Relaxed surfaces of SbZn2N3 (Cc)

Miller indices refer to the conventional cell with roughly a = 5.7 Å, b = 9.9 Å, c = 5.7 Å, beta = 109.5°. A slab's termination, or an adsorbate's site, needn't be the most stable one. Unless it was free, the lattice is the bulk crystal's, which may come from another functional.

A (11-1) slab (18 N, 6 Sb and 12 Zn atoms), relaxed in r2SCAN+rVV10 with the first 12 atoms held:
36
Lattice="5.7308 0 0 1.9158 6.3344 0 0 0 25.8814" pbc="T T F"
Zn 0.742 1.549 11.364
Sb 1.604 4.66 11.366
N 2.638 0.96 11.694
N 3.541 4.104 11.726
Sb 3.617 2.327 12.722
Zn 4.551 5.587 12.778
N 5.48 1.84 13.102
N 6.461 5 13.091
Zn 5.52 0.096 14.112
Zn 6.394 3.289 14.153
N 2.66 2.647 14.503
N 3.578 5.866 14.517
Sb 4.633 2.353 7.084
N 1.759 4.688 7.402
N 0.688 1.554 7.588
Zn 5.688 5.016 7.627
Sb 2.634 6.116 8.438
Zn 1.786 2.964 8.529
N 3.652 2.361 8.827
N 4.477 5.589 8.929
Zn 3.571 0.717 9.933
Zn 4.56 3.782 9.947
N 5.544 0.039 10.29
N 6.462 3.266 10.282
Sb 2.619 0.91 15.539
Zn 3.586 4.15 15.564
N 4.52 0.308 15.937
N 5.513 3.589 15.934
Zn 5.46 1.87 16.92
Sb 6.269 4.941 17.224
N 1.702 1.315 17.302
N 2.521 4.397 17.379
Zn 3.097 2.618 18.004
Zn 3.512 5.876 17.985
N 3.88 5.91 20.286
N 4.131 5.729 21.337

A (010) slab (18 N, 6 Sb and 12 Zn atoms), relaxed in r2SCAN+rVV10:
36
Lattice="5.7162 0 0 1.8959 5.4037 0 0 0 29.1455" pbc="T T F"
N 6.139 1.878 6.872
Zn 5.383 0.347 7.433
Sb 0.975 2.619 8.563
N 6.596 4.611 8.724
N 2.86 2.002 8.906
Zn 2.975 0.05 9.091
N 5.711 2.03 10.339
Zn 7.586 5.356 10.433
Sb 3.803 2.72 10.506
N 3.76 4.696 10.477
Zn 2.858 0.015 12.094
N 2.89 2.02 12.11
Zn 0.988 2.682 12.087
N 6.647 4.703 12.088
Sb 5.666 0.039 13.667
N 5.726 2.007 13.709
Zn 3.807 2.653 13.778
N 3.754 4.734 13.809
N 6.612 4.734 15.337
N 2.868 2.007 15.437
Zn 0.949 2.653 15.368
Sb 2.808 0.039 15.478
N 5.749 2.02 17.036
Zn 5.716 0.015 17.052
Zn 3.846 2.682 17.059
N 3.789 4.703 17.057
Sb 6.662 2.72 18.639
N 6.618 4.696 18.668
Zn 4.728 5.356 18.713
N 2.853 2.03 18.806
Zn 0.116 0.05 20.055
N 5.718 2.002 20.239
N 3.738 4.611 20.422
Sb 3.833 2.619 20.583
Zn 2.525 0.347 21.712
N 3.281 1.878 22.273

A (001) slab (12 N, 4 Sb and 8 Zn atoms), relaxed in r2SCAN+rVV10 with the first 12 atoms held:
24
Lattice="5.7267 0 0 -2.8633 4.9642 0 0 0 23.1006" pbc="T T F"
N -1.911 4.182 9.837
N 3.83 0.836 9.874
N 0.961 2.469 9.884
Sb -0.029 0.889 10.499
Zn 0.043 4.144 10.548
Zn 2.851 2.433 10.567
N 0.006 0.782 12.534
N 2.878 2.496 12.581
N 0.02 4.128 12.571
Zn 1.96 0.82 13.245
Sb 1.889 4.075 13.196
Zn -0.958 2.531 13.264
N 1.914 0.846 7.342
N 1.901 4.148 7.346
N -0.942 2.477 7.374
Zn 3.807 0.832 7.746
Zn 0.971 2.498 7.746
Sb -1.903 4.139 7.754
N 1.946 4.119 15.243
N 2.035 0.769 15.342
N -0.941 2.35 15.342
Zn 0.974 2.357 15.574
Zn -1.783 4.072 15.563
Sb 3.864 0.772 16.25

A (13-1) slab (24 N, 8 Sb and 16 Zn atoms), relaxed in r2SCAN+rVV10 with the first 24 atoms held:
48
Lattice="6.6178 0 0 1.6409 8.5826 0 0 0 23.1324" pbc="T T F"
N 3.285 3.299 9.84
N 1.635 0.49 9.914
N 4.983 0.467 9.864
N 6.633 3.338 9.878
N 1.67 6.21 9.877
N 4.979 6.194 9.855
Zn 6.631 5.24 10.488
Sb 1.598 8.072 10.492
Sb 1.607 2.422 10.593
Zn 4.998 2.358 10.554
Zn 3.322 5.296 10.567
Zn 4.989 8.088 10.566
N 1.626 8.074 12.539
N 1.679 2.386 12.554
N 4.988 2.402 12.576
N 3.324 5.242 12.564
N 6.594 5.266 12.614
N 4.974 8.113 12.578
Zn 3.331 1.432 13.188
Sb 4.916 4.264 13.192
Zn 6.64 1.489 13.267
Zn 1.689 4.28 13.265
Zn 3.339 7.133 13.254
Sb 6.566 7.197 13.293
N 3.31 1.408 7.264
N 1.611 4.272 7.316
N 4.942 4.277 7.324
N 3.284 7.141 7.31
N 6.608 7.138 7.351
Zn 1.644 0.458 7.523
N 6.609 1.41 7.487
Sb 3.259 3.305 7.74
Zn 1.637 6.18 7.727
Zn 4.951 0.462 7.757
Zn 6.615 3.299 7.801
Sb 4.938 6.22 7.845
N 6.686 1.405 15.332
N 3.249 1.517 15.333
N 4.988 4.284 15.26
N 6.642 7.185 15.307
N 1.77 4.303 15.359
N 3.332 7.269 15.351
Zn 4.959 0.596 15.577
Zn 6.741 3.322 15.561
Zn 1.732 6.213 15.599
Zn 4.932 6.254 15.629
Sb 1.638 0.498 16.288
Sb 3.348 3.385 16.268

A (010) slab with O added as an adsorbate (12 N, 1 O, 4 Sb and 8 Zn atoms), relaxed in r2SCAN+rVV10 with the first 14 atoms held:
25
Lattice="5.7162 0 0 1.8959 5.4037 0 0 0 24.1813" pbc="T T F"
N 6.126 1.884 5.613
Zn 5.377 0.348 6.167
Sb 0.964 2.62 7.304
N 6.598 4.612 7.46
N 2.842 1.994 7.668
Zn 2.979 0.041 7.858
N 5.692 2.031 9.08
N 3.765 4.694 9.245
Zn 7.593 5.359 9.169
Sb 3.783 2.718 9.265
Zn 0.96 2.698 10.794
N 6.666 4.714 10.812
N 2.86 2.013 10.87
Zn 4.766 5.4 10.887
Sb 5.676 0.012 12.426
N 5.731 1.99 12.482
Zn 3.828 2.646 12.477
N 3.766 4.72 12.573
Zn 1.143 2.71 13.919
N 6.62 4.676 14.021
N 2.896 1.861 14.16
Sb 4.707 5.231 14.372
Zn 3.901 2.607 15.521
O 6.427 2.615 16.169
N 5.387 2.922 16.737

A (010) slab with O added as an adsorbate (12 N, 1 O, 4 Sb and 8 Zn atoms), relaxed in r2SCAN+rVV10 with the first 14 atoms held:
25
Lattice="5.7162 0 0 1.8959 5.4037 0 0 0 24.1813" pbc="T T F"
N 6.126 1.884 5.613
Zn 5.377 0.348 6.167
Sb 0.964 2.62 7.304
N 6.598 4.612 7.46
N 2.842 1.994 7.668
Zn 2.979 0.041 7.858
N 5.692 2.031 9.08
N 3.765 4.694 9.245
Zn 7.593 5.359 9.169
Sb 3.783 2.718 9.265
Zn 0.96 2.698 10.794
N 6.666 4.714 10.812
N 2.86 2.013 10.87
Zn 4.766 5.4 10.887
N 5.644 1.966 12.401
Sb 7.601 5.392 12.43
Zn 3.805 2.736 12.476
N 3.8 4.774 12.642
Zn 0.992 2.76 13.767
N 2.711 1.972 13.997
N 6.604 4.654 13.99
Sb 2.949 0.032 14.494
Zn 3.549 2.689 15.708
N 3.548 4.506 15.688
O 3.704 0.949 16.101

A (010) slab with O added as an adsorbate (12 N, 1 O, 4 Sb and 8 Zn atoms), relaxed in r2SCAN+rVV10 with the first 14 atoms held:
25
Lattice="5.7162 0 0 1.8959 5.4037 0 0 0 24.1813" pbc="T T F"
N 6.126 1.884 5.613
Zn 5.377 0.348 6.167
Sb 0.964 2.62 7.304
N 6.598 4.612 7.46
N 2.842 1.994 7.668
Zn 2.979 0.041 7.858
N 5.692 2.031 9.08
N 3.765 4.694 9.245
Zn 7.593 5.359 9.169
Sb 3.783 2.718 9.265
Zn 0.96 2.698 10.794
N 6.666 4.714 10.812
N 2.86 2.013 10.87
Zn 4.766 5.4 10.887
Sb 0.089 0.068 12.315
N 5.624 2.026 12.428
Zn 3.679 2.594 12.572
N 3.856 4.682 12.58
N 6.861 4.7 13.987
N 2.443 1.825 14.242
Zn 6.257 2.686 14.206
Sb 4.76 5.284 14.37
O 2.098 4.889 15.047
Zn 3.105 3.146 15.435
N 4.907 3.659 15.485

A (010) slab with O added as an adsorbate (12 N, 1 O, 4 Sb and 8 Zn atoms, net moment 2 μB), relaxed in r2SCAN+rVV10 with the first 14 atoms held:
25
Lattice="5.7162 0 0 1.8959 5.4037 0 0 0 24.1813" pbc="T T F"
N 6.126 1.884 5.613
Zn 5.377 0.348 6.167
Sb 0.964 2.62 7.304
N 6.598 4.612 7.46
N 2.842 1.994 7.668
Zn 2.979 0.041 7.858
N 5.692 2.031 9.08
N 3.765 4.694 9.245
Zn 7.593 5.359 9.169
Sb 3.783 2.718 9.265
Zn 0.96 2.698 10.794
N 6.666 4.714 10.812
N 2.86 2.013 10.87
Zn 4.766 5.4 10.887
N 5.667 1.975 12.317
Zn 3.829 2.682 12.441
N 3.728 4.699 12.544
Sb 7.523 5.402 12.541
Zn 0.96 2.544 13.938
N 6.306 4.462 13.892
N 2.96 1.962 14.163
Sb 2.569 0.02 14.327
O 0.651 0.657 14.59
Zn 3.753 2.897 15.495
N 4.497 4.459 16.123

A (010) slab with O added as an adsorbate (12 N, 1 O, 4 Sb and 8 Zn atoms, net moment 0.2 μB), relaxed in r2SCAN+rVV10 with the first 14 atoms held:
25
Lattice="5.7162 0 0 1.8959 5.4037 0 0 0 24.1813" pbc="T T F"
N 6.126 1.884 5.613
Zn 5.377 0.348 6.167
Sb 0.964 2.62 7.304
N 6.598 4.612 7.46
N 2.842 1.994 7.668
Zn 2.979 0.041 7.858
N 5.692 2.031 9.08
N 3.765 4.694 9.245
Zn 7.593 5.359 9.169
Sb 3.783 2.718 9.265
Zn 0.96 2.698 10.794
N 6.666 4.714 10.812
N 2.86 2.013 10.87
Zn 4.766 5.4 10.887
Sb 5.686 0.001 12.423
N 5.676 1.977 12.444
Zn 3.805 2.676 12.503
N 3.788 4.743 12.599
Zn 1.096 2.73 13.786
N 6.652 4.667 14.046
N 2.835 1.952 14.225
Sb 4.764 5.337 14.366
Zn 3.222 2.692 15.876
N 3.863 5.144 16.207
O 3.979 3.984 16.917

A (010) slab (12 N, 4 Sb and 8 Zn atoms), relaxed in r2SCAN+rVV10 with the first 14 atoms held:
24
Lattice="5.7162 0 0 1.8959 5.4037 0 0 0 24.1813" pbc="T T F"
N 6.126 1.884 5.613
Zn 5.377 0.348 6.167
Sb 0.964 2.62 7.304
N 6.598 4.612 7.46
N 2.842 1.994 7.668
Zn 2.979 0.041 7.858
N 5.692 2.031 9.08
N 3.765 4.694 9.245
Zn 7.593 5.359 9.169
Sb 3.783 2.718 9.265
Zn 0.96 2.698 10.794
N 6.666 4.714 10.812
N 2.86 2.013 10.87
Zn 4.766 5.4 10.887
Sb 5.733 0.065 12.38
N 5.684 2.044 12.467
Zn 3.767 2.622 12.487
N 3.786 4.663 12.579
N 6.765 4.798 13.995
Zn 6.485 2.776 14.187
N 2.47 1.698 14.349
Sb 4.83 5.165 14.305
Zn 3.583 2.648 15.418
N 4.993 3.714 15.647

A (010) slab with S added as an adsorbate (12 N, 1 S, 4 Sb and 8 Zn atoms), relaxed in r2SCAN+rVV10 with the first 14 atoms held:
25
Lattice="5.7162 0 0 1.8959 5.4037 0 0 0 24.1813" pbc="T T F"
N 6.126 1.884 5.613
Zn 5.377 0.348 6.167
Sb 0.964 2.62 7.304
N 6.598 4.612 7.46
N 2.842 1.994 7.668
Zn 2.979 0.041 7.858
N 5.692 2.031 9.08
N 3.765 4.694 9.245
Zn 7.593 5.359 9.169
Sb 3.783 2.718 9.265
Zn 0.96 2.698 10.794
N 6.666 4.714 10.812
N 2.86 2.013 10.87
Zn 4.766 5.4 10.887
Sb 5.699 0.047 12.394
N 5.683 2.021 12.449
Zn 3.766 2.648 12.517
N 3.776 4.715 12.611
N 6.679 4.73 13.978
Zn 6.547 2.688 14.118
N 2.688 1.913 14.184
Sb 4.837 5.359 14.274
Zn 3.378 2.896 15.598
N 4.452 4.41 16.014
S 5.619 2.994 16.277

A (010) slab with S added as an adsorbate (12 N, 1 S, 4 Sb and 8 Zn atoms), relaxed in r2SCAN+rVV10 with the first 14 atoms held:
25
Lattice="5.7162 0 0 1.8959 5.4037 0 0 0 24.1813" pbc="T T F"
N 6.126 1.884 5.613
Zn 5.377 0.348 6.167
Sb 0.964 2.62 7.304
N 6.598 4.612 7.46
N 2.842 1.994 7.668
Zn 2.979 0.041 7.858
N 5.692 2.031 9.08
N 3.765 4.694 9.245
Zn 7.593 5.359 9.169
Sb 3.783 2.718 9.265
Zn 0.96 2.698 10.794
N 6.666 4.714 10.812
N 2.86 2.013 10.87
Zn 4.766 5.4 10.887
Sb 0.011 0.032 12.38
N 5.607 1.999 12.367
Zn 3.7 2.671 12.558
N 3.822 4.753 12.633
N 6.748 4.743 14.045
Zn 6.332 2.562 14.059
N 2.612 2.023 14.204
Sb 2.971 0.083 14.319
Zn 2.461 3.65 15.42
N 4.275 4.322 15.846
S 5.452 3.017 16.146

A (010) slab with S added as an adsorbate (12 N, 1 S, 4 Sb and 8 Zn atoms), relaxed in r2SCAN+rVV10 with the first 14 atoms held:
25
Lattice="5.7162 0 0 1.8959 5.4037 0 0 0 24.1813" pbc="T T F"
N 6.126 1.884 5.613
Zn 5.377 0.348 6.167
Sb 0.964 2.62 7.304
N 6.598 4.612 7.46
N 2.842 1.994 7.668
Zn 2.979 0.041 7.858
N 5.692 2.031 9.08
N 3.765 4.694 9.245
Zn 7.593 5.359 9.169
Sb 3.783 2.718 9.265
Zn 0.96 2.698 10.794
N 6.666 4.714 10.812
N 2.86 2.013 10.87
Zn 4.766 5.4 10.887
Sb 0.038 0.104 12.319
N 5.711 2.074 12.462
Zn 3.732 2.565 12.556
N 3.78 4.652 12.572
N 6.75 4.841 13.982
N 2.649 1.786 14.245
Zn 6.497 2.703 14.272
Sb 4.544 5.183 14.417
S 0.072 0.091 15.336
Zn 3.834 2.461 15.478
N 5.139 3.701 15.621

A (010) slab (12 N, 4 Sb and 8 Zn atoms), relaxed in r2SCAN+rVV10 with the first 14 atoms held:
24
Lattice="5.7162 0 0 1.8959 5.4037 0 0 0 24.1813" pbc="T T F"
N 6.126 1.884 5.613
Zn 5.377 0.348 6.167
Sb 0.964 2.62 7.304
N 6.598 4.612 7.46
N 2.842 1.994 7.668
Zn 2.979 0.041 7.858
N 5.692 2.031 9.08
N 3.765 4.694 9.245
Zn 7.593 5.359 9.169
Sb 3.783 2.718 9.265
Zn 0.96 2.698 10.794
N 6.666 4.714 10.812
N 2.86 2.013 10.87
Zn 4.766 5.4 10.887
Sb 5.694 0.017 12.416
N 5.676 1.992 12.44
Zn 3.789 2.656 12.511
N 3.781 4.731 12.601
Zn 1.074 2.74 13.824
N 6.648 4.692 14.01
N 2.792 1.902 14.222
Sb 4.77 5.315 14.376
Zn 3.467 3.043 15.511
N 4.227 4.573 16.066

A (010) slab (12 N, 4 Sb and 8 Zn atoms), relaxed in HSE06+D4 with the first 14 atoms held:
24
Lattice="5.7162 0 0 1.8959 5.4037 0 0 0 24.1813" pbc="T T F"
N 6.126 1.884 5.613
Zn 5.377 0.348 6.167
Sb 0.964 2.62 7.304
N 6.598 4.612 7.46
N 2.842 1.994 7.668
Zn 2.979 0.041 7.858
N 5.692 2.031 9.08
N 3.765 4.694 9.245
Zn 7.593 5.359 9.169
Sb 3.783 2.718 9.265
Zn 0.96 2.698 10.794
N 6.666 4.714 10.812
N 2.86 2.013 10.87
Zn 4.766 5.4 10.887
Sb 5.691 0.014 12.397
N 5.672 1.972 12.424
Zn 3.791 2.659 12.503
N 3.764 4.739 12.595
Zn 1.063 2.74 13.801
N 6.626 4.698 13.964
N 2.784 1.901 14.201
Sb 4.765 5.327 14.334
Zn 3.453 3.042 15.5
N 4.216 4.59 16.01

A (010) slab with S added as an adsorbate (12 N, 1 S, 4 Sb and 8 Zn atoms), relaxed in HSE06+D4 with the first 14 atoms held:
25
Lattice="5.7162 0 0 1.8959 5.4037 0 0 0 24.1813" pbc="T T F"
N 6.126 1.884 5.613
Zn 5.377 0.348 6.167
Sb 0.964 2.62 7.304
N 6.598 4.612 7.46
N 2.842 1.994 7.668
Zn 2.979 0.041 7.858
N 5.692 2.031 9.08
N 3.765 4.694 9.245
Zn 7.593 5.359 9.169
Sb 3.783 2.718 9.265
Zn 0.96 2.698 10.794
N 6.666 4.714 10.812
N 2.86 2.013 10.87
Zn 4.766 5.4 10.887
Sb 5.694 0.047 12.376
N 5.673 2.004 12.431
Zn 3.763 2.648 12.513
N 3.753 4.724 12.608
N 6.655 4.739 13.935
Zn 6.547 2.696 14.077
N 2.681 1.903 14.172
Sb 4.829 5.365 14.232
Zn 3.362 2.883 15.599
N 4.435 4.422 15.942
S 5.601 3.04 16.24

A (010) slab with S added as an adsorbate (12 N, 1 S, 4 Sb and 8 Zn atoms), relaxed in HSE06+D4 with the first 14 atoms held:
25
Lattice="5.7162 0 0 1.8959 5.4037 0 0 0 24.1813" pbc="T T F"
N 6.126 1.884 5.613
Zn 5.377 0.348 6.167
Sb 0.964 2.62 7.304
N 6.598 4.612 7.46
N 2.842 1.994 7.668
Zn 2.979 0.041 7.858
N 5.692 2.031 9.08
N 3.765 4.694 9.245
Zn 7.593 5.359 9.169
Sb 3.783 2.718 9.265
Zn 0.96 2.698 10.794
N 6.666 4.714 10.812
N 2.86 2.013 10.87
Zn 4.766 5.4 10.887
Sb 5.721 0.033 12.362
N 5.602 1.982 12.352
Zn 3.703 2.672 12.549
N 3.8 4.765 12.627
Zn 6.341 2.564 14.027
N 6.725 4.759 14.003
N 2.613 2.007 14.189
Sb 2.964 0.082 14.277
Zn 2.464 3.647 15.397
N 4.275 4.335 15.783
S 5.449 3.048 16.113
